Relaxed surfaces of Sc9Lu4S11Si2 (P-1)

Miller indices refer to the conventional cell with roughly a = 6.5 Å, b = 6.5 Å, c = 11.9 Å, alpha = 100.5°, beta = 90.0°, gamma = 99.6°. A slab's termination, or an adsorbate's site, needn't be the most stable one. Unless it was free, the lattice is the bulk crystal's, which may come from another functional.

A (-212) slab (16 Lu, 44 S, 36 Sc and 8 Si atoms), relaxed in r2SCAN:
104
Lattice="13.5352 0 0 -0.0267 13.5294 0 0 0 23.281" pbc="T T F"
Si 10.399 2.069 7.392
Si 1.026 8.339 7.372
S 5.229 0.999 7.525
S 2.028 3.127 7.515
S 9.379 7.257 7.525
S 6.19 9.38 7.542
S 7.31 4.18 7.574
S 12.486 5.207 7.574
S 4.154 6.272 7.563
S 11.457 10.445 7.576
S 3.137 11.467 7.552
S 8.272 12.514 7.587
S -0.025 13.512 7.612
Lu 4.682 3.643 7.747
Lu 2.593 0.519 7.84
Sc 12.927 2.598 7.836
Sc 9.928 4.618 7.834
Sc 1.517 5.798 7.834
Sc 12.029 7.814 7.836
Sc 3.562 8.86 7.841
Lu 8.846 9.913 7.752
Sc 0.522 10.882 7.844
Sc 7.856 1.565 7.865
Lu 6.759 6.776 7.855
Sc 5.718 11.964 7.913
Sc 10.892 13.059 7.86
Lu 1.025 8.331 10.23
Sc 5.203 1.049 10.326
Lu 10.4 2.079 10.251
S 13.05 2.574 10.331
Sc 2.104 3.136 10.348
Si 4.678 3.629 10.317
Sc 7.243 4.136 10.345
S 9.832 4.718 10.334
Lu 12.485 5.203 10.293
S 1.575 5.709 10.332
Sc 4.158 6.199 10.334
S 11.933 7.82 10.336
S 3.677 8.812 10.335
Sc 6.259 9.405 10.349
Si 8.832 9.896 10.328
Sc 11.402 10.4 10.321
S 0.457 10.954 10.339
Lu 3.11 11.44 10.306
Sc 8.312 12.471 10.328
Sc 13.503 13.518 10.338
S 2.581 0.535 10.361
S 7.787 1.536 10.357
S 6.755 6.768 10.382
Sc 9.354 7.332 10.352
S 5.722 11.995 10.367
S 10.923 12.99 10.363
S 0.018 0.022 12.924
S 5.224 1.024 12.92
Sc 7.811 1.569 12.943
S 10.391 2.097 12.918
S 2.056 3.093 12.914
S 7.321 4.134 12.942
Sc 1.519 5.682 12.932
S 4.101 6.276 12.946
S 9.38 7.268 12.945
Sc 11.96 7.756 12.929
S 1.024 8.319 12.899
Sc 3.621 8.889 12.947
S 6.204 9.379 12.949
S 11.481 10.37 12.947
Sc 0.535 10.952 12.936
Sc 5.675 11.952 12.933
S 8.263 12.514 12.95
Sc 2.602 0.509 12.955
Sc 13.002 2.617 12.953
Lu 4.669 3.647 12.975
Sc 9.911 4.688 12.96
Si 12.482 5.191 12.953
Lu 8.828 9.885 12.988
Si 3.1 11.459 12.964
Lu 10.914 13.008 13.03
Lu 6.754 6.757 13.051
Lu 5.212 1.039 15.441
Sc 10.422 2.029 15.421
Sc 2.061 3.124 15.368
Sc 7.257 4.206 15.437
Sc 4.216 6.228 15.44
Sc 9.285 7.274 15.445
Lu 1.02 8.312 15.426
Sc 6.261 9.29 15.447
Sc 11.386 10.469 15.447
Sc 8.386 12.49 15.445
Sc 13.457 13.523 15.416
Lu 12.468 5.175 15.529
Lu 3.097 11.445 15.534
S 7.803 1.575 15.669
S 13.041 2.573 15.694
S 4.641 3.621 15.729
S 9.857 4.642 15.705
S 1.589 5.708 15.739
S 3.624 8.815 15.718
S 8.827 9.881 15.707
S 0.469 10.908 15.707
S 2.576 0.559 15.756
S 11.935 7.83 15.756
S 5.75 11.961 15.766
Si 6.752 6.749 15.91
Si 10.915 13.018 15.889

A (120) slab (16 Lu, 44 S, 36 Sc and 8 Si atoms), relaxed in r2SCAN:
104
Lattice="11.8858 0 0 1.1264 15.4785 0 0 0 23.3282" pbc="T T F"
Si 8.311 1.192 7.409
Si 3.503 10.706 7.394
S 0.018 0.019 7.602
S 4.693 2.403 7.632
S 1.152 3.609 7.578
S 9.531 4.793 7.596
S 5.893 5.934 7.556
S 2.31 7.081 7.621
S 10.676 8.335 7.595
S 7.138 9.525 7.572
S 11.792 11.859 7.63
S 8.231 13.023 7.613
S 4.728 14.322 7.589
Lu 4.695 8.333 7.814
Lu 2.324 13.078 7.844
Lu 10.607 14.287 7.817
Sc 5.991 0.03 7.854
Sc 2.367 1.209 7.896
Sc 10.635 2.36 7.88
Lu 7.114 3.556 7.854
Sc 3.52 4.754 7.914
Sc 11.854 5.987 7.932
Sc 8.314 7.142 7.882
Sc 1.191 9.508 7.856
Sc 9.472 10.681 7.91
Sc 5.825 11.87 7.851
Sc 3.515 10.7 10.24
S 5.97 0.005 10.33
Sc 8.325 1.166 10.262
Lu 1.159 3.569 10.349
Sc 2.334 7.152 10.345
Sc 10.631 8.319 10.339
S 1.127 9.531 10.325
Lu 7.09 9.516 10.34
S 5.878 11.898 10.342
Sc 8.252 13.085 10.332
Sc 0.008 0.018 10.362
Si 2.352 1.184 10.396
Sc 4.694 2.35 10.372
S 10.656 2.343 10.372
S 7.068 3.532 10.433
Lu 9.483 4.748 10.368
S 3.582 4.785 10.356
Sc 5.943 5.975 10.36
S 11.871 5.981 10.391
Si 8.286 7.131 10.38
S 4.68 8.321 10.372
S 9.488 10.726 10.351
Sc 11.818 11.892 10.374
S 2.28 13.067 10.421
Lu 4.686 14.288 10.357
S 10.649 14.271 10.368
S 8.338 1.205 12.907
Si 2.333 7.14 12.948
S 10.633 8.291 12.938
S 3.551 10.739 12.895
Si 8.267 13.087 12.932
S 11.855 0 12.96
Sc 2.367 1.186 12.996
S 4.741 2.373 12.986
Sc 10.687 2.38 12.955
S 1.131 3.545 12.977
S 9.491 4.74 13.003
Lu 3.529 4.755 12.988
S 5.938 5.951 12.956
Sc 11.874 5.952 12.989
Sc 8.285 7.119 12.983
Sc 4.676 8.296 12.968
Lu 1.136 9.524 12.96
S 7.037 9.486 12.972
Lu 9.46 10.702 12.979
Sc 5.924 11.921 12.956
S 11.849 11.929 12.956
S 4.648 14.266 12.998
Sc 10.611 14.253 12.966
Lu 7.059 15.462 12.971
Sc 7.104 3.571 13.088
Sc 2.294 13.105 13.066
Sc 1.146 3.59 15.418
Sc 2.305 7.129 15.447
Sc 10.651 8.285 15.396
Sc 7.099 9.517 15.414
Sc 11.869 11.911 15.448
Sc 8.252 13.062 15.432
Lu 8.295 1.193 15.484
Sc 4.794 2.401 15.477
Sc 9.428 4.764 15.472
Lu 5.924 5.938 15.514
Lu 3.505 10.715 15.474
Sc 4.628 14.241 15.474
Lu 1.138 15.463 15.511
S 2.388 1.248 15.715
S 10.712 2.413 15.698
S 11.828 5.937 15.733
S 8.309 7.191 15.707
S 1.088 9.478 15.732
S 5.926 11.868 15.696
S 10.601 14.253 15.726
S 7.017 15.428 15.739
S 3.481 4.746 15.756
S 4.726 8.337 15.772
S 9.466 10.662 15.751
Si 7.115 3.565 15.934
Si 2.308 13.079 15.919

A (1-14) slab (16 Lu, 44 S, 36 Sc and 8 Si atoms), relaxed in r2SCAN:
104
Lattice="8.3937 0 0 -1.7324 21.9101 0 0 0 23.3431" pbc="T T F"
Si 5.835 7.598 7.415
Si -0.902 19.358 7.402
S 2.541 0.868 7.574
S 7.511 2.526 7.556
S 4.155 4.187 7.629
S 0.864 5.924 7.591
S 2.421 9.299 7.644
S -0.852 11.014 7.639
S 4.136 12.659 7.574
S 0.778 14.271 7.602
S 5.8 15.954 7.645
S 2.504 17.687 7.593
S 4.071 21.084 7.607
Lu 6.682 5.089 7.823
Lu 4.992 10.108 7.827
Lu 6.641 21.878 7.803
Sc 5.007 1.688 7.899
Sc 1.67 3.383 7.884
Sc 3.377 6.782 7.914
Sc -0.096 8.451 7.863
Sc 6.667 13.479 7.935
Sc 3.296 15.16 7.91
Lu -0.061 16.836 7.857
Sc 5.028 18.549 7.859
Sc 1.559 20.198 7.853
Sc 1.625 11.794 7.965
Sc -0.9 19.39 10.247
Lu 2.502 0.852 10.339
S 5.058 1.711 10.342
Sc 5.846 7.589 10.285
S -0.044 8.452 10.343
Sc 2.455 9.28 10.34
S 5.009 18.552 10.337
S 1.606 20.22 10.345
Sc 4.111 21.061 10.328
Sc 7.559 2.542 10.365
Si 1.648 3.379 10.382
Sc 4.12 4.226 10.35
S 6.64 5.054 10.388
Lu 0.82 5.913 10.356
S 3.35 6.785 10.423
S 4.988 10.084 10.384
Sc 7.511 10.964 10.354
S 1.607 11.767 10.415
Lu 4.142 12.636 10.368
S 6.703 13.498 10.377
Sc 0.822 14.295 10.363
Si 3.293 15.162 10.412
Sc 5.771 15.995 10.383
S -0.108 16.837 10.438
Lu 2.46 17.689 10.366
S 6.61 21.896 10.363
S 7.551 2.565 12.928
S 5.807 7.546 12.92
S -0.861 19.405 12.905
Si 4.131 21.08 12.931
Sc 8.335 0.037 12.98
S 2.454 0.834 12.966
Lu 5.015 1.695 12.975
Sc 1.646 3.367 12.989
S 4.17 4.248 12.959
Sc 6.702 5.052 13.003
S 0.807 5.88 13
Lu -0.057 8.419 12.987
S 2.517 9.278 12.955
Sc 5.037 10.106 12.993
Si 7.509 10.953 12.961
Sc 1.598 11.79 12.978
S 4.1 12.621 13.001
Lu 6.655 13.48 13.004
S 0.814 14.346 12.98
Sc 3.313 15.181 13.015
S 5.819 16.022 12.998
S 2.416 17.69 13.006
Lu 4.965 18.553 12.977
Sc 1.653 20.247 12.96
Sc 3.311 6.743 13.058
Sc -0.069 16.852 13.096
Sc 2.49 0.853 15.408
Sc 7.533 2.538 15.379
Sc 5.78 7.55 15.429
Sc 4.15 12.644 15.444
Sc 4.129 21.081 15.434
Lu 4.165 4.224 15.516
Sc 0.86 5.881 15.48
Lu 2.476 9.243 15.52
Sc 7.487 10.949 15.459
Lu 0.783 14.363 15.54
Sc 5.866 16.044 15.49
Sc 2.397 17.692 15.484
Lu -0.908 19.406 15.486
S 8.379 0.061 15.741
S 1.615 3.318 15.705
S 6.736 5.033 15.699
S 5.002 10.145 15.714
S 3.354 15.158 15.736
S 4.921 18.555 15.75
S 1.625 20.288 15.698
S 5.021 1.672 15.769
S -0.101 8.408 15.752
S 1.646 11.806 15.787
S 6.616 13.464 15.769
Si 3.322 6.734 15.928
Si -0.067 16.884 15.941
